Relaxed crystal structures

NaPtAs (P4/nmm), relaxed in r2SCAN:
{"group": "P4/nmm", "origin": 2, "cell": {"a": 4.482, "c": 6.273}, "sites": [["Pt", "2a", 0.75, 0.25, 0], ["As", "2c", 0.25, 0.25, 0.186], ["Na", "2c", 0.25, 0.25, 0.6637]]}

NaPtAs (P63/m), relaxed in r2SCAN:
{"group": "P6_3/m", "cell": {"a": 6.908, "c": 9.381}, "sites": [["Na", "2b", 0, 0, 0], ["Na", "4f", "1/3", "2/3", 0.9882], ["Pt", "6h", 0.6072, 0.6658, 0.25], ["As", "6h", 0.9496, 0.6682, 0.25]]}

MgIrAs (P4/nmm), relaxed in r2SCAN:
{"group": "P4/nmm", "origin": 2, "cell": {"a": 4.086, "c": 6.126}, "sites": [["Ir", "2a", 0.75, 0.25, 0], ["As", "2c", 0.25, 0.25, 0.2541], ["Mg", "2c", 0.25, 0.25, 0.6923]]}

KPtAs (P63/m), relaxed in r2SCAN:
{"group": "P6_3/m", "cell": {"a": 6.987, "c": 10.833}, "sites": [["K", "2b", 0, 0, 0], ["K", "4f", "1/3", "2/3", 0.9915], ["Pt", "6h", 0.6118, 0.666, 0.25], ["As", "6h", 0.9533, 0.6678, 0.25]]}
